Relaxed structures from a DFT study of these cases:
- trichloro(cyclopentadienyl)hafnium adsorbed on amorphous HfO2 with 6.7 OH per nm²
- the reaction HfCpCl3 → Hf(C5H5)Cl2* + Cl* (HfCpCl3 = trichloro(cyclopentadienyl)hafnium) on amorphous HfO2 with 6.7 OH per nm²
- the reaction O-H* + HfCpCl3 → O-HfCl3* + CpH (HfCpCl3 = trichloro(cyclopentadienyl)hafnium) on amorphous HfO2 with 6.7 OH per nm²
- the reaction O-H* + HfCpCl3 → O-Hf(C5H5)Cl2* + HCl (HfCpCl3 = trichloro(cyclopentadienyl)hafnium) on amorphous HfO2 with 6.7 OH per nm²

They can include metastable forms and reference structures, such as a clean host or a free molecule. Learned potentials proposed many of the starting structures, and made any amorphous part.

A slab (C5Cl3H19Hf29O63), relaxed in r2SCAN+rVV10 with the first 49 atoms held:
119
Lattice="11.0452 0 0 -0.3012 10.8186 0 0 0 32.5" pbc="T T F"
H 3.936 6.808 6
O 4.147 7.473 6.655
H 0.503 1.544 7.021
H 2.618 3.776 7.005
O 1.034 0.885 7.479
O 1.971 3.436 7.627
H 6.892 8.544 7.691
O 1.544 9.102 7.869
O 9.528 8.735 8.066
Hf 3.057 7.979 8.209
H 4.377 10.627 8.22
O 2.018 6.307 8.3
O 4.565 9.685 8.312
O 6.901 8.257 8.61
Hf -0.088 9.996 8.559
O 10.165 4.413 8.75
Hf 2.333 1.742 8.914
O 4.261 1.958 8.916
Hf 1.026 4.792 8.981
H 6.879 6.044 8.958
O 9.872 0.572 9.287
O 6.962 5.309 9.578
O 7.571 2.533 9.751
Hf 8.725 8.243 9.782
O 1.72 0.124 9.932
Hf 5.617 9.168 10.042
O 1.548 3.061 10.13
Hf 8.717 4.309 10.109
O 3.958 7.954 10.117
Hf 5.618 2.347 10.356
O 9.403 6.454 10.389
O 10.53 9.066 10.431
O 5.564 0.263 10.567
Hf 8.797 1.012 10.78
O 7.66 9.826 10.836
O 0.983 5.385 10.872
O 5.046 4.194 10.951
O 6.887 7.56 10.973
O 9.74 2.813 11.216
Hf 6.206 5.764 11.69
O 1.466 8.172 11.661
Hf 0.733 10.249 11.7
Hf -0.152 6.857 11.828
Hf 0.517 3.438 11.92
O 7.726 4.499 11.956
O 4.279 2.079 12.061
O 6.846 1.814 12.203
Hf 3.387 7.977 12.179
O 5.192 9.052 12.168
O 9.956 0.173 12.261
O 0.981 1.48 12.336
O 4.178 6.119 12.328
Hf 5.168 0.306 12.641
O 10.296 5.041 12.588
O 2.798 10.182 12.553
Hf 4.017 3.999 12.756
O 9.399 8.116 12.805
Hf 7.378 8.679 12.773
O 2.08 3.877 13.16
O 6.782 6.846 13.494
O 6.69 10.447 13.521
Hf 7.49 3.122 13.597
O 5.778 4.245 13.562
O 0.45 9.916 13.729
O 0.405 6.873 13.899
Hf 10.78 1.064 13.983
O -0.084 3.154 14.215
O 3.027 8.132 14.249
O 8.85 1.719 14.285
O 4.424 0.198 14.527
Hf 10.235 5.156 14.571
O 8.29 4.699 14.772
H 5.792 4.832 14.81
Hf 10.15 8.612 14.759
Hf 2.252 10.108 14.759
O 7.892 8.74 14.906
O 6.52 1.88 15.029
O 3.197 5.244 14.965
O 1.562 1.242 15.064
Hf 1.844 3.329 15.15
Hf 7.904 0.139 15.179
O 3.886 2.914 15.242
Hf 7.444 6.628 15.425
Hf 1.916 6.834 15.367
O 9.611 10.521 15.379
O 9.481 6.846 15.553
O 0.76 5.049 15.814
O 5.87 5.263 15.751
O 0.989 8.637 15.853
Hf 4.909 1.397 16.081
Hf 4.181 4.752 16.693
H 5.837 8.41 16.725
O 3.135 10.726 16.685
O 6.577 0.111 16.802
O 6.226 7.546 16.905
O 3 6.503 17.14
O 2.426 3.596 17.226
O 5.172 2.958 17.544
H 2.735 10.522 17.535
H 6.441 10.377 17.586
H 1.749 4.118 17.674
H 6.087 3.141 17.79
H 3.271 7.112 17.848
Cl 8.103 5.597 17.909
O 5.068 5.563 18.488
Cl 7.977 9.113 18.681
Hf 6.432 7.164 19.03
Cl 4.432 8.66 19.01
H 5.155 4.843 19.12
H 6.964 4.501 20.645
H 8.938 6.303 20.715
C 6.853 5.543 20.909
C 7.904 6.49 20.957
C 5.653 6.206 21.247
H 4.664 5.773 21.279
C 7.351 7.731 21.336
H 7.89 8.657 21.433
C 5.962 7.56 21.503
H 5.253 8.331 21.757
